Relaxed crystal structures

Ta2V3S8 (C2/m), relaxed in r2SCAN:
{"group": "C2/m", "cell": {"a": 11.513, "b": 6.932, "c": 8.23, "beta": 133.9}, "sites": [["V", "2a", 0, 0, 0], ["Ta", "4h", 0, 0.2805, 0.5], ["V", "4i", 0.2728, 0, 0.0288], ["S", "4i", 0.0189, 0, 0.3186], ["S", "4i", 0.4396, 0, 0.6592], ["S", "8j", 0.2083, 0.2478, 0.1652]]}

V2WS4 (P-1), relaxed in r2SCAN:
{"group": "P-1", "cell": {"a": 5.975, "b": 6.676, "c": 6.671, "alpha": 75.38, "beta": 65.5, "gamma": 90.42}, "sites": [["V", "1a", 0, 0, 0], ["V", "1c", 0, 0.5, 0], ["W", "2i", 0.6836, 0.8917, 0.5098], ["V", "2i", 0.7116, 0.3388, 0.519], ["S", "2i", 0.9641, 0.8232, 0.7307], ["S", "2i", 0.9936, 0.3179, 0.7155], ["S", "2i", 0.4433, 0.0501, 0.7937], ["S", "2i", 0.455, 0.5573, 0.7533]]}

NbV7S14 (P-3), relaxed in r2SCAN:
{"group": "P-3", "cell": {"a": 8.965, "c": 5.708}, "sites": [["Nb", "1b", 0, 0, 0.5], ["V", "1a", 0, 0, 0], ["V", "6g", 0.1496, 0.4572, -0.0005], ["S", "6g", 0.1944, 0.2428, 0.2385], ["S", "6g", 0.4714, 0.0972, 0.2426], ["S", "2d", "1/3", "2/3", 0.2621]]}

Ti6NbV7S26 (P-3), relaxed in r2SCAN:
{"group": "P-3", "cell": {"a": 12.218, "c": 5.914}, "sites": [["Nb", "1b", 0, 0, 0.5], ["V", "1a", 0, 0, 0], ["Ti", "6g", 0.076, 0.3236, -0.0062], ["V", "6g", 0.3775, 0.5463, 0.0004], ["S", "6g", 0.1279, 0.1794, 0.2457], ["S", "6g", 0.7439, 0.639, 0.2301], ["S", "6g", 0.2061, 0.4914, 0.2433], ["S", "6g", 0.4409, 0.4172, 0.2326], ["S", "2d", "1/3", "2/3", 0.7485]]}

Ti6TaV7S26 (P-3), relaxed in r2SCAN:
{"group": "P-3", "cell": {"a": 12.237, "c": 5.861}, "sites": [["Ta", "1b", 0, 0, 0.5], ["V", "1a", 0, 0, 0], ["Ti", "6g", 0.0767, 0.3248, -0.0061], ["V", "6g", 0.3782, 0.5467, 0.0009], ["S", "6g", 0.1284, 0.1801, 0.2501], ["S", "6g", 0.7441, 0.6392, 0.2306], ["S", "6g", 0.2061, 0.4914, 0.2454], ["S", "6g", 0.4412, 0.4173, 0.2348], ["S", "2d", "1/3", "2/3", 0.7481]]}

NbV27S48 (C2/m), relaxed in r2SCAN:
{"group": "C2/m", "cell": {"a": 11.644, "b": 20.435, "c": 11.444, "beta": 90.93}, "sites": [["Nb", "2a", 0, 0, 0], ["V", "2d", 0, 0.5, 0.5], ["V", "4h", 0, 0.1662, 0.5], ["V", "8j", 0.7475, 0.0746, 0.2547], ["V", "8j", 0.7508, 0.2576, 0.2501], ["V", "8j", 0.7538, 0.4057, 0.2539], ["V", "4i", 0.9794, 0, 0.2678], ["V", "8j", 0.9802, 0.3287, 0.2495], ["V", "4i", 0.0148, 0.5, 0.2387], ["V", "8j", 0.0175, 0.174, 0.2417], ["S", "4i", 0.1605, 0, 0.1477], ["S", "8j", 0.1617, 0.3337, 0.1531], ["S", "4i", 0.8387, 0.5, 0.3607], ["S", "8j", 0.8427, 0.1664, 0.3588], ["S", "4i", 0.6697, 0, 0.1184], ["S", "8j", 0.6721, 0.3319, 0.118], ["S", "4i", 0.8257, 0, 0.3896], ["S", "8j", 0.8325, 0.3311, 0.3835], ["S", "8j", 0.916, 0.0836, 0.1317], ["S", "8j", 0.9131, 0.2507, 0.1245], ["S", "8j", 0.9156, 0.4148, 0.1332], ["S", "8j", 0.5801, 0.0829, 0.3721], ["S", "8j", 0.5857, 0.2495, 0.3756], ["S", "8j", 0.5832, 0.4137, 0.3704]]}

Ti10NbV17S48 (C2/m), relaxed in r2SCAN:
{"group": "C2/m", "cell": {"a": 11.777, "b": 20.677, "c": 11.516, "beta": 90.58}, "sites": [["Nb", "2a", 0, 0, 0], ["V", "2d", 0, 0.5, 0.5], ["V", "4h", 0, 0.1651, 0.5], ["V", "8j", 0.7503, 0.0739, 0.2551], ["Ti", "8j", 0.754, 0.2501, 0.2501], ["V", "8j", 0.7472, 0.4087, 0.2537], ["V", "4i", 0.9801, 0, 0.2663], ["Ti", "8j", 0.9932, 0.3335, 0.249], ["Ti", "4i", -0.0049, 0.5, 0.2348], ["V", "8j", 0.0123, 0.1713, 0.2413], ["S", "4i", 0.1585, 0, 0.1452], ["S", "8j", 0.1683, 0.3364, 0.1432], ["S", "4i", 0.8332, 0.5, 0.3663], ["S", "8j", 0.8409, 0.164, 0.3656], ["S", "4i", 0.6681, 0, 0.125], ["S", "8j", 0.6697, 0.3315, 0.124], ["S", "4i", 0.8271, 0, 0.3879], ["S", "8j", 0.8355, 0.3308, 0.3769], ["S", "8j", 0.9158, 0.0825, 0.1311], ["S", "8j", 0.9171, 0.2521, 0.1268], ["S", "8j", 0.912, 0.415, 0.1269], ["S", "8j", 0.5809, 0.0807, 0.3724], ["S", "8j", 0.5851, 0.2511, 0.3758], ["S", "8j", 0.5808, 0.4141, 0.3704]]}
